Relaxed structures: Pnma TiSi(110) on I41/amd TiO2(101)

2 cells of TiSi(110) on 4 of TiO2(101), with [1-10] along [010]; the film is strained by +2.7% and +1.7% in the plane and −0.8% along its normal. The learned potential PET-MAD placed the film on the substrate, for up to three pairs of terminations. DFT then relaxed up to 6 Å on each side of the interface, with the rest of the substrate held and the rest of the film rigid, and the same atoms of each slab alone.

The interface (96 O, 32 Si and 80 Ti atoms), relaxed in r2SCAN+rVV10:
208
Lattice="-7.5706 0 0 0 -10.2416 0 0 0 46.08" pbc="T T F"
O -3.79 -9.292 6.524
O -0.004 -9.292 6.524
O -5.682 -4.171 6.524
O -1.897 -4.171 6.524
O -5.68 -7.179 7.157
O -1.895 -7.179 7.157
O -3.788 -2.058 7.157
O -0.002 -2.058 7.157
Ti -3.789 -7.681 7.379
Ti -0.004 -7.681 7.379
Ti -5.682 -2.56 7.379
Ti -1.896 -2.56 7.379
O -3.788 -5.726 7.928
O -0.003 -5.726 7.928
Ti -5.687 -5.349 7.946
Ti -1.901 -5.349 7.946
O -5.681 -0.605 7.928
O -1.896 -0.605 7.928
Ti -3.794 -0.228 7.946
Ti -0.009 -0.228 7.946
O -3.787 -8.616 8.888
O -0.002 -8.616 8.888
O -5.68 -3.495 8.888
O -1.895 -3.495 8.888
O -5.679 -5.74 9.985
O -1.894 -5.74 9.985
O -3.787 -0.619 9.985
O -0.001 -0.619 9.985
Ti -7.567 -9.104 10.782
Ti -3.781 -9.104 10.782
Ti -5.674 -3.983 10.782
Ti -1.889 -3.983 10.782
O -5.678 -8.701 10.908
O -1.893 -8.701 10.908
O -3.785 -3.581 10.908
O 0 -3.581 10.908
O -3.785 -7.223 11.464
O 0 -7.223 11.464
O -5.678 -2.102 11.464
O -1.893 -2.102 11.464
Ti -5.678 -6.856 11.61
Ti -1.893 -6.856 11.61
Ti -3.785 -1.735 11.61
Ti 0 -1.735 11.61
O -3.785 -10.133 12.343
O 0 -10.133 12.343
O -5.678 -5.012 12.343
O -1.893 -5.012 12.343
O -5.678 -7.189 13.514
O -1.893 -7.189 13.514
O -3.785 -2.068 13.514
O 0 -2.068 13.514
Ti -5.678 -5.345 14.248
Ti -1.893 -5.345 14.248
Ti -3.785 -0.224 14.248
Ti 0 -0.224 14.248
O -5.678 -10.099 14.394
O -1.893 -10.099 14.394
O -3.785 -4.978 14.394
O 0 -4.978 14.394
O -3.785 -8.622 14.981
O 0 -8.622 14.981
O -5.678 -3.501 14.981
O -1.893 -3.501 14.981
Ti -5.678 -8.255 15.127
Ti -1.893 -8.255 15.127
Ti -3.785 -3.134 15.127
Ti 0 -3.134 15.127
O -5.678 -6.411 15.86
O -1.893 -6.411 15.86
O -3.785 -1.291 15.86
O 0 -1.291 15.86
O -5.678 -8.588 17.032
O -1.893 -8.588 17.032
O -3.785 -3.467 17.032
O 0 -3.467 17.032
Ti -5.678 -6.744 17.765
Ti -1.893 -6.744 17.765
Ti -3.785 -1.623 17.765
Ti 0 -1.623 17.765
O -3.785 -6.377 17.911
O 0 -6.377 17.911
O -5.678 -1.256 17.911
O -1.893 -1.256 17.911
O -3.785 -10.021 18.498
O 0 -10.021 18.498
O -5.678 -4.9 18.498
O -1.893 -4.9 18.498
Ti -5.678 -9.654 18.644
Ti -1.893 -9.654 18.644
Ti -3.785 -4.533 18.644
Ti 0 -4.533 18.644
O -5.678 -7.81 19.378
O -1.893 -7.81 19.378
O -3.785 -2.69 19.378
O 0 -2.69 19.378
O -5.678 -9.987 20.549
O -1.893 -9.987 20.549
O -3.785 -4.866 20.549
O 0 -4.866 20.549
Ti -5.678 -8.143 21.282
Ti -1.893 -8.143 21.282
Ti -3.785 -3.022 21.282
Ti 0 -3.022 21.282
O -3.789 -7.77 21.431
O -0.005 -7.795 21.434
O -5.681 -2.668 21.444
O -1.891 -2.662 21.445
O -3.78 -1.177 21.933
O -5.677 -6.304 22.013
O -1.902 -6.306 22.013
Ti -0.002 -5.954 22.111
Ti -3.786 -5.917 22.116
O 0 -1.191 22.088
Ti -5.665 -0.813 22.11
Ti -1.905 -0.803 22.131
O -5.662 -9.225 22.895
O -1.949 -9.234 22.913
O -3.779 -4.114 22.946
O -0.024 -4.114 22.877
O -0.014 -6.305 24.019
O -5.452 -1.182 24.03
O -3.802 -6.316 24.088
O -2.057 -1.177 24.093
Ti -0.016 -4.417 24.732
Ti -5.719 -9.566 24.779
Ti -1.903 -9.579 24.817
O -0.03 -9.094 24.768
Ti -3.792 -4.42 24.861
O -5.68 -4.071 24.961
O -1.918 -4.087 25.043
O -3.803 -9.271 25.111
O -0.01 -2.571 25.323
Ti -5.705 -2.184 25.548
O -1.936 -7.744 25.615
Ti -3.798 -7.336 25.569
Ti -0.014 -7.334 25.587
O -5.692 -7.792 25.7
Ti -1.895 -2.173 25.653
O -3.792 -2.643 25.781
O -6.193 -0.451 26.247
O -0.006 -5.533 26.321
O -1.467 -0.437 26.423
O -3.928 -5.641 26.521
Ti -7.51 -0.484 27.746
Ti -7.194 -5.506 28.129
Si -4.65 -5.682 28.152
Si -0.601 -3.031 28.242
Si -0.534 -8.116 28.261
Si -4.884 -0.607 28.56
Ti -5.561 -8.086 28.999
Ti -5.619 -3.052 29.04
Ti -2.633 -6.912 29.497
Ti -2.696 -1.782 29.485
Si -3.369 -9.399 29.607
Si -3.393 -4.281 29.623
Si -0.187 -1.64 30.09
Si -0.155 -6.808 30.178
Ti -0.938 -9.436 30.514
Ti -0.939 -4.312 30.52
Ti -5.592 -5.607 31
Ti -5.601 -0.483 31.023
Si -6.328 -8.275 31.414
Si -6.365 -3.125 31.417
Si -3.099 -5.662 31.65
Si -3.107 -0.532 31.658
Ti -3.83 -8.16 32.043
Ti -3.84 -3.034 32.044
Ti -0.955 -1.755 32.547
Ti -0.952 -6.89 32.568
Si -1.694 -9.358 32.949
Si -1.698 -4.231 32.948
Si -5.998 -6.793 33.251
Si -6.009 -1.678 33.259
Ti -6.759 -9.452 33.643
Ti -6.759 -4.331 33.643
Ti -3.843 -5.613 34.127
Ti -3.843 -0.492 34.127
Si -4.587 -8.261 34.526
Si -4.587 -3.14 34.526
Si -1.353 -5.707 34.806
Si -1.353 -0.586 34.806
Ti -2.092 -8.17 35.179
Ti -2.092 -3.049 35.179
Ti -6.783 -6.891 35.705
Ti -6.783 -1.77 35.705
Si -7.531 -9.384 36.096
Si -7.531 -4.263 36.096
Si -4.29 -6.763 36.331
Si -4.29 -1.642 36.331
Ti -5.057 -9.444 36.769
Ti -5.057 -4.323 36.769
Ti -2.146 -5.607 37.24
Ti -2.146 -0.486 37.24
Si -2.889 -8.233 37.585
Si -2.889 -3.112 37.585
Si -7.273 -5.673 38.118
Si -7.273 -0.552 38.118
Ti -0.415 -8.176 38.273
Ti -0.415 -3.055 38.273
Ti -5.041 -6.905 38.7
Ti -5.041 -1.784 38.7
Si -5.823 -9.356 39.32
Si -5.823 -4.235 39.32
Ti -3.342 -9.554 39.604
Si -2.541 -7.002 39.576
Ti -3.342 -4.433 39.604
Si -2.541 -1.881 39.576

The strained slab of Pnma TiSi(110) alone (32 Si and 32 Ti atoms), relaxed in r2SCAN+rVV10:
64
Lattice="-7.5706 0 0 0 -10.2416 0 0 0 25.6" pbc="T T F"
Si -0.587 -8.056 7.079
Ti -7.347 -5.509 7.057
Si -0.587 -2.935 7.079
Ti -7.347 -0.388 7.057
Si -4.884 -5.725 7.346
Si -4.884 -0.604 7.346
Ti -5.674 -8.159 7.955
Ti -5.674 -3.039 7.955
Ti -2.71 -6.908 8.378
Ti -2.71 -1.787 8.378
Si -3.439 -9.402 8.546
Si -3.44 -4.281 8.546
Si -0.238 -6.839 9.079
Si -0.238 -1.718 9.079
Ti -0.974 -9.468 9.389
Ti -0.974 -4.347 9.389
Ti -5.652 -5.619 9.906
Ti -5.652 -0.498 9.906
Si -6.403 -8.278 10.346
Si -6.403 -3.157 10.346
Si -3.157 -5.672 10.566
Si -3.157 -0.551 10.566
Ti -3.894 -8.161 10.965
Ti -3.894 -3.041 10.965
Ti -1.011 -6.891 11.48
Ti -1.011 -1.77 11.48
Si -1.75 -9.36 11.848
Si -1.75 -4.239 11.848
Si -6.064 -6.8 12.172
Si -6.064 -1.679 12.172
Ti -6.823 -9.455 12.556
Ti -6.823 -4.334 12.556
Ti -3.907 -5.616 13.04
Ti -3.907 -0.495 13.04
Si -4.651 -8.263 13.44
Si -4.651 -3.142 13.44
Si -1.417 -5.709 13.719
Si -1.417 -0.588 13.719
Ti -2.156 -8.173 14.092
Ti -2.156 -3.052 14.092
Ti -6.847 -6.894 14.619
Ti -6.847 -1.773 14.619
Si -0.024 -9.387 15.009
Si -0.024 -4.266 15.009
Si -4.354 -6.766 15.244
Si -4.354 -1.645 15.244
Ti -5.121 -9.447 15.682
Ti -5.121 -4.326 15.682
Ti -2.21 -5.609 16.153
Ti -2.21 -0.489 16.153
Si -2.952 -8.236 16.498
Si -2.952 -3.115 16.498
Si -7.336 -5.676 17.031
Si -7.336 -0.555 17.031
Ti -0.479 -8.179 17.186
Ti -0.479 -3.058 17.186
Ti -5.105 -6.908 17.613
Ti -5.105 -1.787 17.613
Si -5.887 -9.359 18.233
Si -5.887 -4.238 18.233
Ti -3.406 -9.556 18.517
Si -2.605 -7.005 18.489
Ti -3.406 -4.436 18.517
Si -2.605 -1.884 18.489

The interface (96 O, 32 Si and 80 Ti atoms), relaxed in r2SCAN+rVV10:
208
Lattice="-7.5706 0 0 0 -10.2416 0 0 0 48" pbc="T T F"
O -3.79 -9.292 7.233
O -0.004 -9.292 7.233
O -5.682 -4.171 7.233
O -1.897 -4.171 7.233
O -5.68 -7.179 7.866
O -1.895 -7.179 7.866
O -3.788 -2.058 7.866
O -0.002 -2.058 7.866
Ti -3.789 -7.681 8.088
Ti -0.004 -7.681 8.088
Ti -5.682 -2.56 8.088
Ti -1.896 -2.56 8.088
O -3.788 -5.726 8.637
O -0.003 -5.726 8.637
O -5.681 -0.605 8.637
O -1.896 -0.605 8.637
Ti -5.687 -5.349 8.655
Ti -1.901 -5.349 8.655
Ti -3.794 -0.228 8.655
Ti -0.009 -0.228 8.655
O -3.787 -8.616 9.597
O -0.002 -8.616 9.597
O -5.68 -3.495 9.597
O -1.895 -3.495 9.597
O -5.679 -5.74 10.694
O -1.894 -5.74 10.694
O -3.787 -0.619 10.694
O -0.001 -0.619 10.694
Ti -7.567 -9.104 11.491
Ti -3.781 -9.104 11.491
Ti -5.674 -3.983 11.491
Ti -1.889 -3.983 11.491
O -5.678 -8.701 11.618
O -1.893 -8.701 11.618
O -3.785 -3.581 11.618
O 0 -3.581 11.618
O -3.785 -7.223 12.173
O 0 -7.223 12.173
O -5.678 -2.102 12.173
O -1.893 -2.102 12.173
Ti -5.678 -6.856 12.319
Ti -1.893 -6.856 12.319
Ti -3.785 -1.735 12.319
Ti 0 -1.735 12.319
O -3.785 -10.133 13.052
O 0 -10.133 13.052
O -5.678 -5.012 13.052
O -1.893 -5.012 13.052
O -5.678 -7.189 14.223
O -1.893 -7.189 14.223
O -3.785 -2.068 14.223
O 0 -2.068 14.223
Ti -5.678 -5.345 14.957
Ti -1.893 -5.345 14.957
Ti -3.785 -0.224 14.957
Ti 0 -0.224 14.957
O -5.678 -10.099 15.103
O -1.893 -10.099 15.103
O -3.785 -4.978 15.103
O 0 -4.978 15.103
O -3.785 -8.622 15.69
O 0 -8.622 15.69
O -5.678 -3.501 15.69
O -1.893 -3.501 15.69
Ti -5.678 -8.255 15.836
Ti -1.893 -8.255 15.836
Ti -3.785 -3.134 15.836
Ti 0 -3.134 15.836
O -5.678 -6.411 16.57
O -1.893 -6.411 16.57
O -3.785 -1.291 16.57
O 0 -1.291 16.57
O -5.678 -8.588 17.741
O -1.893 -8.588 17.741
O -3.785 -3.467 17.741
O 0 -3.467 17.741
Ti -5.678 -6.744 18.474
Ti -1.893 -6.744 18.474
Ti -3.785 -1.623 18.474
Ti 0 -1.623 18.474
O -3.785 -6.377 18.62
O 0 -6.377 18.62
O -5.678 -1.256 18.62
O -1.893 -1.256 18.62
O -3.785 -10.021 19.207
O 0 -10.021 19.207
O -5.678 -4.9 19.207
O -1.893 -4.9 19.207
Ti -5.678 -9.654 19.354
Ti -1.893 -9.654 19.354
Ti -3.785 -4.533 19.354
Ti 0 -4.533 19.354
O -5.678 -7.81 20.087
O -1.893 -7.81 20.087
O -3.785 -2.69 20.087
O 0 -2.69 20.087
O -5.678 -9.987 21.258
O -1.893 -9.987 21.258
O -3.785 -4.866 21.258
O 0 -4.866 21.258
Ti -5.678 -8.143 21.991
Ti -1.893 -8.143 21.991
Ti -3.785 -3.022 21.991
Ti 0 -3.022 21.991
O -3.783 -7.752 22.147
O -5.689 -2.691 22.145
O 0 -7.798 22.154
O -1.9 -2.682 22.154
O -3.789 -1.187 22.634
O -1.9 -6.301 22.712
O -5.667 -6.301 22.758
Ti -7.567 -5.933 22.827
Ti -3.778 -5.946 22.816
O -0.016 -1.192 22.767
Ti -5.68 -0.825 22.826
Ti -1.915 -0.796 22.818
O -5.604 -9.259 23.585
O -1.95 -9.263 23.633
O -0.04 -4.126 23.615
O -3.805 -4.045 23.655
O -0.048 -6.319 24.726
O -5.553 -1.256 24.717
O -3.71 -6.213 24.842
O -2.099 -1.249 24.773
Ti -3.832 -4.381 25.428
Ti -5.662 -9.696 25.48
O -7.56 -9.242 25.468
Ti -0.076 -4.512 25.497
Ti -1.813 -9.667 25.574
O -5.699 -4.205 25.764
O -1.98 -4.167 25.84
O -3.763 -9.414 25.855
O -5.657 -7.812 26.029
O -0.075 -2.652 25.994
Ti -3.769 -7.481 26.198
Ti -7.535 -7.424 26.249
O -1.852 -7.879 26.347
Ti -5.748 -2.272 26.33
Ti -1.911 -2.196 26.287
O -3.837 -2.636 26.522
O -6.079 -0.526 27.035
O -0.117 -5.648 27.115
O -1.402 -0.593 27.154
O -3.987 -6.494 27.641
Ti -7.379 -0.547 28.648
Si -6.84 -8.204 28.718
Si -6.64 -3.077 28.704
Ti -7.351 -5.702 28.969
Ti -4.481 -6.903 29.414
Ti -4.521 -1.834 29.587
Si -5.15 -9.556 29.666
Si -5.143 -4.459 29.773
Si -1.961 -7 30.013
Si -2.007 -1.913 29.971
Ti -2.754 -9.525 30.591
Ti -2.737 -4.386 30.62
Ti -7.434 -3.137 31.045
Ti -7.453 -8.248 31.11
Si -0.598 -0.486 31.286
Si -0.623 -5.601 31.415
Si -4.917 -8.169 31.684
Si -4.916 -3.048 31.739
Ti -5.681 -5.682 32.105
Ti -5.673 -0.558 32.061
Ti -2.754 -6.959 32.558
Ti -2.742 -1.832 32.55
Si -3.53 -9.608 32.994
Si -3.518 -4.493 33.01
Si -0.246 -1.891 33.244
Si -0.259 -7.029 33.29
Ti -1.014 -9.52 33.642
Ti -1.002 -4.37 33.668
Ti -5.668 -8.211 34.153
Ti -5.668 -3.09 34.153
Si -6.423 -5.564 34.554
Si -6.423 -0.443 34.554
Si -3.159 -8.131 34.842
Si -3.159 -3.01 34.842
Ti -3.902 -5.659 35.24
Ti -3.902 -0.538 35.24
Ti -1.016 -6.941 35.7
Ti -1.016 -1.821 35.7
Si -1.772 -9.606 36.111
Si -1.772 -4.485 36.111
Si -6.095 -7.06 36.382
Si -6.095 -1.939 36.382
Ti -6.863 -9.517 36.832
Ti -6.863 -4.396 36.832
Ti -3.94 -8.234 37.283
Ti -3.94 -3.114 37.283
Si -4.695 -5.613 37.642
Si -4.695 -0.492 37.642
Si -1.425 -8.12 37.956
Si -1.425 -2.999 37.956
Ti -2.206 -5.653 38.356
Ti -2.206 -0.533 38.356
Ti -6.896 -6.898 38.765
Ti -6.896 -1.778 38.765
Si -0.077 -9.488 39.413
Si -0.077 -4.367 39.413
Ti -5.079 -9.476 39.742
Si -4.499 -6.958 39.688
Ti -5.079 -4.355 39.742
Si -4.499 -1.837 39.688
Ti -2.362 -8.229 40.254
Ti -2.362 -3.108 40.254
Si -2.939 -5.641 40.851
Si -2.939 -0.52 40.851

The strained slab of Pnma TiSi(110) alone (32 Si and 32 Ti atoms), relaxed in r2SCAN+rVV10:
64
Lattice="-7.5706 0 0 0 -10.2416 0 0 0 25.6" pbc="T T F"
Si -6.743 -8.217 6.624
Si -6.743 -3.097 6.624
Ti -7.353 -5.713 7.215
Ti -7.353 -0.593 7.215
Ti -4.628 -6.945 7.725
Ti -4.628 -1.824 7.725
Si -5.202 -9.563 7.768
Si -5.202 -4.443 7.768
Si -2.067 -6.989 8.069
Si -2.067 -1.869 8.069
Ti -2.822 -9.518 8.703
Ti -2.822 -4.397 8.703
Ti -7.503 -8.262 9.103
Ti -7.503 -3.141 9.103
Si -0.71 -5.605 9.518
Si -0.71 -0.484 9.518
Si -5 -8.214 9.829
Si -5 -3.093 9.829
Ti -5.752 -5.714 10.184
Ti -5.752 -0.593 10.184
Ti -2.832 -6.987 10.657
Ti -2.832 -1.866 10.657
Si -3.601 -9.643 11.109
Si -3.601 -4.522 11.109
Si -0.327 -7.07 11.361
Si -0.327 -1.949 11.361
Ti -1.089 -9.536 11.77
Ti -1.089 -4.415 11.77
Ti -5.748 -8.243 12.258
Ti -5.748 -3.122 12.258
Si -6.503 -5.596 12.659
Si -6.503 -0.475 12.659
Si -3.239 -8.163 12.947
Si -3.239 -3.042 12.947
Ti -3.982 -5.691 13.346
Ti -3.982 -0.571 13.346
Ti -1.096 -6.974 13.805
Ti -1.096 -1.853 13.805
Si -1.852 -9.638 14.217
Si -1.852 -4.517 14.217
Si -6.176 -7.093 14.488
Si -6.176 -1.972 14.488
Ti -6.943 -9.549 14.937
Ti -6.943 -4.428 14.937
Ti -4.02 -8.267 15.389
Ti -4.02 -3.146 15.389
Si -4.775 -5.645 15.747
Si -4.775 -0.524 15.747
Si -1.505 -8.152 16.062
Si -1.505 -3.031 16.062
Ti -2.286 -5.686 16.461
Ti -2.286 -0.565 16.461
Ti -6.976 -6.931 16.871
Ti -6.976 -1.81 16.871
Si -0.157 -9.52 17.519
Si -0.157 -4.399 17.519
Ti -5.159 -9.508 17.848
Si -4.579 -6.99 17.793
Ti -5.159 -4.387 17.848
Si -4.579 -1.87 17.793
Ti -2.442 -8.261 18.359
Ti -2.442 -3.141 18.359
Si -3.019 -5.673 18.957
Si -3.019 -0.553 18.957
